Relaxed structures: R-3m RbYS2(10-14) on P3221 SiO2(10-10)

3 cells of RbYS2(10-14) on 4 of SiO2(10-10), with [12-3-1] along [1-210]; the film is strained by −0.5% and −2.8% in the plane and +0.7% along its normal. The learned potential PET-MAD placed the film on the substrate, for up to three pairs of terminations. DFT then relaxed up to 6 Å on each side of the interface, with the rest of the substrate held and the rest of the film rigid, and the same atoms of each slab alone.

The interface (120 O, 21 Rb, 42 S, 60 Si and 21 Y atoms), relaxed in r2SCAN+rVV10:
264
Lattice="-9.748 0 0 -4.874 -10.7655 0 0 0 56" pbc="T T F"
O -8.764 -6.82 7.4
O -3.89 -6.82 7.4
O -8.764 -1.437 7.4
O -3.89 -1.437 7.4
O -11.87 -10.005 7.638
O -6.995 -10.005 7.638
O -6.995 -4.622 7.638
O -2.122 -4.622 7.638
Si -8.28 -5.601 8.189
Si -3.406 -5.601 8.189
Si -8.28 -0.218 8.189
Si -3.406 -0.218 8.189
Si -10.784 -9.182 8.407
Si -5.91 -9.182 8.407
Si -10.784 -3.799 8.407
Si -5.91 -3.799 8.407
O -9.342 -9.734 8.495
O -4.468 -9.734 8.495
O -9.342 -4.351 8.495
O -4.468 -4.351 8.495
O -11.064 -7.964 9.351
O -6.19 -7.964 9.351
O -6.19 -2.581 9.351
O -1.316 -2.581 9.351
O -7.778 -5.902 9.753
O -2.904 -5.902 9.753
O -7.778 -0.52 9.753
O -2.904 -0.52 9.753
Si -11.986 -7.179 10.448
Si -7.112 -7.179 10.448
Si -7.112 -1.796 10.448
Si -2.238 -1.796 10.448
O -12.996 -8.296 11.024
O -8.122 -8.296 11.024
O -8.122 -2.913 11.024
O -3.248 -2.913 11.024
O -11.05 -6.605 11.635
O -6.176 -6.605 11.635
O -6.176 -1.223 11.635
O -1.302 -1.223 11.635
O -10.09 -9.585 12.158
O -5.216 -9.585 12.158
O -10.09 -4.202 12.158
O -5.216 -4.202 12.158
Si -13.493 -8.963 12.403
Si -8.619 -8.963 12.403
Si -8.619 -3.581 12.403
Si -3.745 -3.581 12.403
Si -11.053 -5.383 12.704
Si -6.179 -5.383 12.704
Si -6.179 0 12.704
Si -1.305 0 12.704
O -12.53 -10.161 12.93
O -7.656 -10.161 12.93
O -7.656 -4.779 12.93
O -2.782 -4.779 12.93
O -8.641 -7.781 13.498
O -3.767 -7.781 13.498
O -8.641 -2.398 13.498
O -3.767 -2.398 13.498
O -10.51 -5.987 14.096
O -5.636 -5.987 14.096
O -5.636 -0.604 14.096
O -0.762 -0.604 14.096
Si -9.575 -7.177 14.664
Si -4.701 -7.177 14.664
Si -9.575 -1.794 14.664
Si -4.701 -1.794 14.664
O -10.51 -8.367 15.232
O -5.636 -8.367 15.232
O -10.51 -2.984 15.232
O -5.636 -2.984 15.232
O -8.641 -6.573 15.83
O -3.767 -6.573 15.83
O -8.641 -1.19 15.83
O -3.767 -1.19 15.83
O -12.53 -9.575 16.399
O -7.656 -9.575 16.399
O -7.656 -4.193 16.399
O -2.782 -4.193 16.399
Si -11.053 -8.971 16.625
Si -6.179 -8.971 16.625
Si -11.053 -3.588 16.625
Si -6.179 -3.588 16.625
Si -8.616 -5.383 16.925
Si -3.742 -5.383 16.925
Si -8.616 0 16.925
Si -3.742 0 16.925
O -10.093 -10.161 17.151
O -5.219 -10.161 17.151
O -10.093 -4.779 17.151
O -5.219 -4.779 17.151
O -11.078 -7.781 17.719
O -6.204 -7.781 17.719
O -6.204 -2.398 17.719
O -1.33 -2.398 17.719
O -8.073 -5.987 18.317
O -3.199 -5.987 18.317
O -8.073 -0.604 18.317
O -3.199 -0.604 18.317
Si -12.012 -7.177 18.885
Si -7.138 -7.177 18.885
Si -7.138 -1.794 18.885
Si -2.264 -1.794 18.885
O -12.947 -8.367 19.453
O -8.073 -8.367 19.453
O -8.073 -2.984 19.453
O -3.199 -2.984 19.453
O -11.078 -6.573 20.052
O -6.204 -6.573 20.052
O -6.204 -1.19 20.052
O -1.33 -1.19 20.052
O -10.093 -9.575 20.62
O -5.219 -9.575 20.62
O -10.093 -4.193 20.62
O -5.219 -4.193 20.62
Si -13.49 -8.971 20.846
Si -8.616 -8.971 20.846
Si -8.616 -3.588 20.846
Si -3.742 -3.588 20.846
Si -11.053 -5.383 21.146
Si -6.179 -5.383 21.146
Si -6.179 0 21.146
Si -1.305 0 21.146
O -12.53 -10.161 21.372
O -7.656 -10.161 21.372
O -7.656 -4.779 21.372
O -2.782 -4.779 21.372
O -8.641 -7.781 21.94
O -3.767 -7.781 21.94
O -8.641 -2.398 21.94
O -3.767 -2.398 21.94
O -10.487 -5.965 22.535
O -5.657 -6.027 22.538
O -5.638 -0.594 22.54
O -0.783 -0.611 22.541
Si -9.52 -7.113 23.134
Si -4.598 -7.094 23.132
Si -9.578 -1.795 23.099
Si -4.686 -1.776 23.098
O -10.517 -2.967 23.727
O -5.563 -2.999 23.662
O -5.374 -8.333 23.857
O -10.455 -8.215 23.851
O -8.545 -6.416 24.233
O -3.643 -6.355 24.193
O -8.612 -1.145 24.202
O -3.718 -1.138 24.217
O -7.619 -9.485 24.62
O -12.474 -9.608 24.788
O -7.562 -4.034 24.934
Si -6.16 -8.979 25.07
Si -6.054 -3.472 25.13
Si -11.04 -8.924 25.183
O -2.674 -4.133 25.242
Si -10.949 -3.495 25.197
Si -8.557 -10.676 25.259
Si -8.491 -5.26 25.376
Si -8.503 -0.033 25.365
Si -3.701 -5.374 25.499
O -5.331 -10.401 25.57
O -10.016 -10.115 25.577
O -5.171 -4.724 25.636
O -9.961 -4.679 25.699
O -5.949 -2.165 26.07
O -1.036 -2.245 26.223
O -6.287 -7.931 26.293
O -11.24 -7.887 26.391
O -2.855 -0.405 26.555
O -7.958 -5.971 26.742
O -8.088 -0.796 26.693
O -3.413 -6.244 26.815
Si -1.293 -0.747 26.77
Si -7.591 -7.476 27.128
O -13.496 -8.952 27.315
Si -12.551 -7.671 27.395
Si -6.893 -1.745 27.36
O -8.528 -8.481 27.769
O -7.465 -3.07 28.004
O -0.732 -0.351 28.145
Rb -10.24 -4.398 28.813
S -6.046 -0.49 28.831
Y -13.664 -10.17 29.258
S -12.144 -7.4 29.444
S -4.146 -3.829 29.766
Rb -2.646 -0.943 30.028
Y -6.73 -2.996 30.098
S -5.904 -8.767 30.323
Rb -9.165 -8.395 30.291
Y -4.897 -6.275 30.325
S -7.48 -5.561 30.328
S -9.189 -1.838 30.461
S -12.937 -9.879 32.735
S -6.465 -2.764 32.846
S -4.814 -6.295 32.934
Rb -11.39 -7.04 33.04
Rb -3.229 -3.477 32.977
Y -5.684 -8.916 33.099
Y -7.436 -5.311 33.147
Y -8.977 -1.658 33.09
Rb -9.836 -10.709 33.206
S -1.794 -0.648 33.335
S -8.261 -7.889 33.37
S -9.883 -4.26 33.363
S -5.692 -8.857 35.878
S -7.317 -5.269 35.878
S -8.941 -1.68 35.878
Rb -12.282 -9.626 36.113
Y -8.22 -7.828 36.111
Rb -4.158 -6.037 36.113
Y -9.845 -4.24 36.111
Rb -5.783 -2.449 36.113
Y -1.721 -0.651 36.111
S -9.124 -10.393 36.348
S -10.748 -6.804 36.348
S -2.625 -3.216 36.348
S -8.171 -7.799 38.887
S -9.796 -4.21 38.887
S -1.672 -0.622 38.887
Y -9.074 -10.359 39.12
Rb -5.013 -8.568 39.123
Y -10.699 -6.77 39.12
Rb -6.637 -4.979 39.123
Y -2.575 -3.182 39.12
Rb -8.262 -1.391 39.123
S -11.603 -9.335 39.357
S -3.479 -5.746 39.357
S -5.104 -2.158 39.357
S -9.025 -10.329 41.897
S -10.65 -6.741 41.897
S -2.526 -3.152 41.897
Y -11.553 -9.301 42.13
Rb -7.491 -7.51 42.132
Y -3.43 -5.712 42.13
Rb -9.116 -3.921 42.132
Y -5.054 -2.124 42.13
Rb -0.993 -0.333 42.132
S -4.333 -8.277 42.367
S -5.958 -4.688 42.367
S -7.583 -1.1 42.367
S -11.514 -9.285 44.93
S -3.391 -5.696 44.93
S -5.015 -2.108 44.93
Rb -8.398 -10.067 45.167
Y -4.266 -8.245 45.15
Rb -10.022 -6.479 45.167
Y -5.891 -4.657 45.15
Rb -1.899 -2.89 45.167
Y -7.516 -1.068 45.15
S -6.831 -7.236 45.265
S -8.456 -3.648 45.265
S -0.332 -0.059 45.265
S -4.345 -8.278 47.92
Y -6.907 -7.268 47.913
S -5.97 -4.69 47.92
Y -8.532 -3.679 47.913
S -7.594 -1.101 47.92
Y -0.409 -0.091 47.913
S -7.684 -9.775 48.365
Rb -10.912 -9.035 48.424
S -9.309 -6.187 48.365
Rb -2.789 -5.447 48.424
S -1.185 -2.598 48.365
Rb -4.414 -1.858 48.424

The strained slab of R-3m RbYS2(10-14) alone (21 Rb, 42 S and 21 Y atoms), relaxed in r2SCAN+rVV10:
84
Lattice="-9.748 0 0 -4.874 -10.7655 0 0 0 32" pbc="T T F"
Rb -11.963 -7.894 6.706
Rb -3.838 -4.306 6.696
Rb -5.464 -0.715 6.705
S -13.568 -10.744 6.768
S -5.446 -7.156 6.763
S -7.069 -3.567 6.764
Y -6.225 -9.666 7.22
S -8.784 -8.652 7.208
Y -7.85 -6.077 7.22
S -10.408 -5.064 7.208
Y -9.473 -2.489 7.221
S -2.284 -1.477 7.208
S -6.297 -9.695 9.861
S -7.92 -6.107 9.861
S -9.545 -2.518 9.861
Rb -12.858 -10.451 9.982
Y -8.86 -8.685 9.983
Rb -4.73 -6.863 9.974
Y -10.484 -5.096 9.983
Rb -6.352 -3.278 9.975
Y -2.361 -1.508 9.982
S -11.358 -7.646 10.195
S -3.234 -4.058 10.194
S -4.86 -0.469 10.195
S -8.786 -8.652 12.762
S -10.411 -5.063 12.762
S -2.287 -1.475 12.762
Rb -5.628 -9.421 12.997
Y -11.314 -7.623 12.995
Rb -7.252 -5.832 12.997
Y -3.19 -4.035 12.995
Rb -8.877 -2.244 12.997
Y -4.815 -0.446 12.995
S -12.218 -10.188 13.232
S -4.094 -6.599 13.232
S -5.719 -3.011 13.232
S -11.265 -7.594 15.771
S -3.141 -4.005 15.771
S -4.766 -0.417 15.771
Y -12.168 -10.154 16.005
Rb -8.106 -8.363 16.007
Y -4.045 -6.565 16.005
Rb -9.731 -4.774 16.007
Y -5.669 -2.977 16.005
Rb -1.608 -1.186 16.007
S -4.948 -9.13 16.241
S -6.573 -5.541 16.241
S -8.198 -1.953 16.241
S -12.119 -10.124 18.781
S -3.995 -6.536 18.781
S -5.62 -2.947 18.781
Y -4.899 -9.096 19.014
Rb -10.585 -7.304 19.016
Y -6.523 -5.507 19.014
Rb -2.462 -3.716 19.016
Y -8.148 -1.919 19.014
Rb -4.086 -0.128 19.016
S -7.427 -8.072 19.251
S -9.052 -4.483 19.251
S -0.929 -0.895 19.251
S -4.86 -9.08 21.814
S -6.484 -5.491 21.814
S -8.109 -1.903 21.814
Y -7.36 -8.04 22.034
Y -8.985 -4.452 22.034
Y -0.862 -0.863 22.034
S -8.3 -10.62 22.149
Rb -11.491 -9.862 22.051
S -9.925 -7.031 22.149
Rb -3.368 -6.274 22.051
S -1.802 -3.443 22.149
Rb -4.993 -2.685 22.051
Y -8.376 -10.651 24.797
S -7.439 -8.073 24.805
Y -10.001 -7.063 24.797
S -9.063 -4.485 24.805
Y -1.878 -3.474 24.797
S -0.94 -0.896 24.805
S -10.778 -9.57 25.249
S -12.403 -5.982 25.249
S -4.279 -2.393 25.249
Rb -4.258 -8.83 25.308
Rb -5.883 -5.242 25.308
Rb -7.507 -1.653 25.308

The interface (120 O, 21 Rb, 42 S, 60 Si and 21 Y atoms), relaxed in r2SCAN+rVV10:
264
Lattice="-9.748 0 0 -4.874 -10.7655 0 0 0 56" pbc="T T F"
O -10.149 -6.26 6.926
O -5.275 -6.26 6.926
O -5.275 -0.878 6.926
O -0.401 -0.878 6.926
Si -9.779 -7.012 8.177
Si -4.905 -7.012 8.177
Si -9.779 -1.629 8.177
Si -4.905 -1.629 8.177
O -10.487 -8.347 8.719
O -5.613 -8.347 8.719
O -10.487 -2.964 8.719
O -5.613 -2.964 8.719
O -8.673 -6.57 9.273
O -3.799 -6.57 9.273
O -8.673 -1.187 9.273
O -3.799 -1.187 9.273
O -12.494 -9.588 9.863
O -7.62 -9.588 9.863
O -7.62 -4.205 9.863
O -2.746 -4.205 9.863
Si -11.027 -8.972 10.109
Si -6.153 -8.972 10.109
Si -11.027 -3.589 10.109
Si -6.153 -3.589 10.109
Si -8.588 -5.385 10.385
Si -3.714 -5.385 10.385
Si -8.588 -0.003 10.385
Si -3.714 -0.003 10.385
O -10.067 -10.167 10.615
O -5.193 -10.167 10.615
O -10.067 -4.784 10.615
O -5.193 -4.784 10.615
O -11.06 -7.793 11.211
O -6.186 -7.793 11.211
O -6.186 -2.411 11.211
O -1.312 -2.411 11.211
O -8.052 -6.005 11.768
O -3.178 -6.005 11.768
O -8.052 -0.623 11.768
O -3.178 -0.623 11.768
Si -12.003 -7.187 12.371
Si -7.129 -7.187 12.371
Si -7.129 -1.804 12.371
Si -2.255 -1.804 12.371
O -12.946 -8.37 12.936
O -8.072 -8.37 12.936
O -8.072 -2.987 12.936
O -3.198 -2.987 12.936
O -11.078 -6.573 13.536
O -6.204 -6.573 13.536
O -6.204 -1.19 13.536
O -1.33 -1.19 13.536
O -10.093 -9.575 14.104
O -5.219 -9.575 14.104
O -10.093 -4.193 14.104
O -5.219 -4.193 14.104
Si -13.49 -8.971 14.33
Si -8.616 -8.971 14.33
Si -8.616 -3.588 14.33
Si -3.742 -3.588 14.33
Si -11.053 -5.383 14.63
Si -6.179 -5.383 14.63
Si -6.179 0 14.63
Si -1.305 0 14.63
O -12.53 -10.161 14.856
O -7.656 -10.161 14.856
O -7.656 -4.779 14.856
O -2.782 -4.779 14.856
O -8.641 -7.781 15.425
O -3.767 -7.781 15.425
O -8.641 -2.398 15.425
O -3.767 -2.398 15.425
O -10.51 -5.987 16.023
O -5.636 -5.987 16.023
O -5.636 -0.604 16.023
O -0.762 -0.604 16.023
Si -9.575 -7.177 16.591
Si -4.701 -7.177 16.591
Si -9.575 -1.794 16.591
Si -4.701 -1.794 16.591
O -10.51 -8.367 17.159
O -5.636 -8.367 17.159
O -10.51 -2.984 17.159
O -5.636 -2.984 17.159
O -8.641 -6.573 17.757
O -3.767 -6.573 17.757
O -8.641 -1.19 17.757
O -3.767 -1.19 17.757
O -12.53 -9.575 18.326
O -7.656 -9.575 18.326
O -7.656 -4.193 18.326
O -2.782 -4.193 18.326
Si -11.053 -8.971 18.551
Si -6.179 -8.971 18.551
Si -11.053 -3.588 18.551
Si -6.179 -3.588 18.551
Si -8.616 -5.383 18.851
Si -3.742 -5.383 18.851
Si -8.616 0 18.851
Si -3.742 0 18.851
O -10.093 -10.161 19.077
O -5.219 -10.161 19.077
O -10.093 -4.779 19.077
O -5.219 -4.779 19.077
O -11.078 -7.781 19.646
O -6.204 -7.781 19.646
O -6.204 -2.398 19.646
O -1.33 -2.398 19.646
O -8.073 -5.987 20.244
O -3.199 -5.987 20.244
O -8.073 -0.604 20.244
O -3.199 -0.604 20.244
Si -12.012 -7.177 20.812
Si -7.138 -7.177 20.812
Si -7.138 -1.794 20.812
Si -2.264 -1.794 20.812
O -12.947 -8.367 21.38
O -8.073 -8.367 21.38
O -8.073 -2.984 21.38
O -3.199 -2.984 21.38
O -11.078 -6.573 21.978
O -6.204 -6.573 21.978
O -6.204 -1.19 21.978
O -1.33 -1.19 21.978
O -10.093 -9.575 22.546
O -5.219 -9.575 22.546
O -10.093 -4.193 22.546
O -5.219 -4.193 22.546
Si -13.49 -8.971 22.772
Si -8.616 -8.971 22.772
Si -8.616 -3.588 22.772
Si -3.742 -3.588 22.772
Si -11.063 -5.372 23.051
Si -6.181 -5.367 23.051
Si -6.172 -0.031 23.097
Si -1.296 -0.032 23.099
O -12.511 -10.138 23.337
O -7.633 -10.141 23.32
O -7.66 -4.782 23.291
O -2.793 -4.782 23.3
O -8.685 -7.791 23.845
O -3.79 -7.754 23.791
O -3.702 -2.317 23.811
O -8.63 -2.376 23.925
O -10.5 -5.94 24.432
O -5.548 -5.868 24.434
O -5.743 -0.805 24.459
O -0.833 -0.767 24.48
Si -9.515 -7.062 25
Si -4.577 -7.019 24.963
Si -4.569 -1.77 25.084
Si -9.487 -1.752 25.198
O -5.582 -8.044 25.702
O -10.48 -8.118 25.779
O -8.36 -6.345 25.85
O -4.889 -3.156 25.846
O -3.37 -6.515 25.873
O -9.811 -3.106 26.03
O -3.916 -0.756 26.163
O -9.017 -0.74 26.438
O -7.729 -9.266 26.615
O -6.384 -4.803 26.944
Si -6.433 -8.412 27.002
O -11.226 -4.933 26.978
O -12.55 -9.482 27.058
Si -11.19 -8.609 27.141
Si -7.622 -5.761 27.148
Si -2.718 -5.901 27.198
Si -8.646 -10.414 27.326
Si -5.105 -3.852 27.326
Si -10.038 -3.938 27.419
Si -13.818 -10.354 27.575
O -10.068 -9.632 27.797
O -3.918 -4.996 27.814
O -5.374 -9.339 27.858
O -11.748 -7.245 27.936
O -7.001 -7.13 27.871
O -8.783 -4.933 27.928
O -5.221 -2.801 28.461
O -10.342 -2.992 28.65
S -2.756 -0.526 28.927
S -8.748 -0.144 29.665
Rb -5.629 -0.812 30.097
Y -6.323 -9.469 30.426
Rb -3.784 -4.017 30.396
Y -9.441 -2.794 30.523
Rb -11.969 -7.944 30.608
S -5.362 -7.089 30.665
S -7.065 -3.624 30.805
Y -7.842 -6.104 30.926
S -8.823 -8.612 30.969
S -10.456 -5.215 31.048
S -6.287 -9.875 33.187
S -9.672 -2.476 33.339
Rb -12.823 -10.508 33.498
Y -8.807 -8.713 33.648
S -7.915 -6.151 33.635
Rb -4.744 -6.921 33.745
Y -10.462 -5.112 33.697
Rb -6.422 -3.302 33.807
Y -2.348 -1.529 33.908
S -4.832 -0.515 33.94
S -11.34 -7.698 33.975
S -3.242 -4.05 33.962
S -8.764 -8.677 36.503
S -10.389 -5.089 36.503
S -2.265 -1.5 36.503
Rb -5.606 -9.446 36.738
Y -11.292 -7.649 36.736
Rb -7.23 -5.858 36.738
Y -3.168 -4.06 36.736
Rb -8.855 -2.269 36.738
Y -4.793 -0.472 36.736
S -12.196 -10.213 36.973
S -4.072 -6.625 36.973
S -5.697 -3.036 36.973
S -11.243 -7.619 39.513
S -3.119 -4.031 39.513
S -4.744 -0.442 39.513
Y -12.146 -10.179 39.746
Rb -8.084 -8.388 39.748
Y -4.022 -6.591 39.746
Rb -9.709 -4.8 39.748
Y -5.647 -3.002 39.746
Rb -1.586 -1.211 39.748
S -4.926 -9.155 39.983
S -6.551 -5.567 39.983
S -8.176 -1.978 39.983
S -12.097 -10.15 42.523
S -3.974 -6.561 42.523
S -5.598 -2.973 42.523
Y -4.877 -9.121 42.755
Rb -10.563 -7.33 42.758
Y -6.501 -5.532 42.755
Rb -2.44 -3.741 42.758
Y -8.126 -1.944 42.755
Rb -4.064 -0.153 42.758
S -7.405 -8.097 42.992
S -9.03 -4.508 42.992
S -0.906 -0.92 42.992
S -4.838 -9.105 45.555
S -6.463 -5.516 45.555
S -8.087 -1.928 45.555
Rb -11.469 -9.888 45.793
Y -7.338 -8.066 45.776
Rb -3.346 -6.299 45.793
Y -8.963 -4.477 45.776
Rb -4.971 -2.711 45.793
Y -0.84 -0.888 45.776
S -8.278 -10.645 45.891
S -9.903 -7.056 45.891
S -1.78 -3.468 45.891
Y -8.354 -10.677 48.538
S -7.417 -8.099 48.546
Y -9.979 -7.088 48.538
S -9.041 -4.51 48.546
Y -1.856 -3.5 48.538
S -0.918 -0.922 48.546
S -10.756 -9.596 48.99
Rb -4.236 -8.856 49.05
S -12.38 -6.007 48.99
Rb -5.861 -5.267 49.05
S -4.257 -2.419 48.99
Rb -7.485 -1.679 49.05
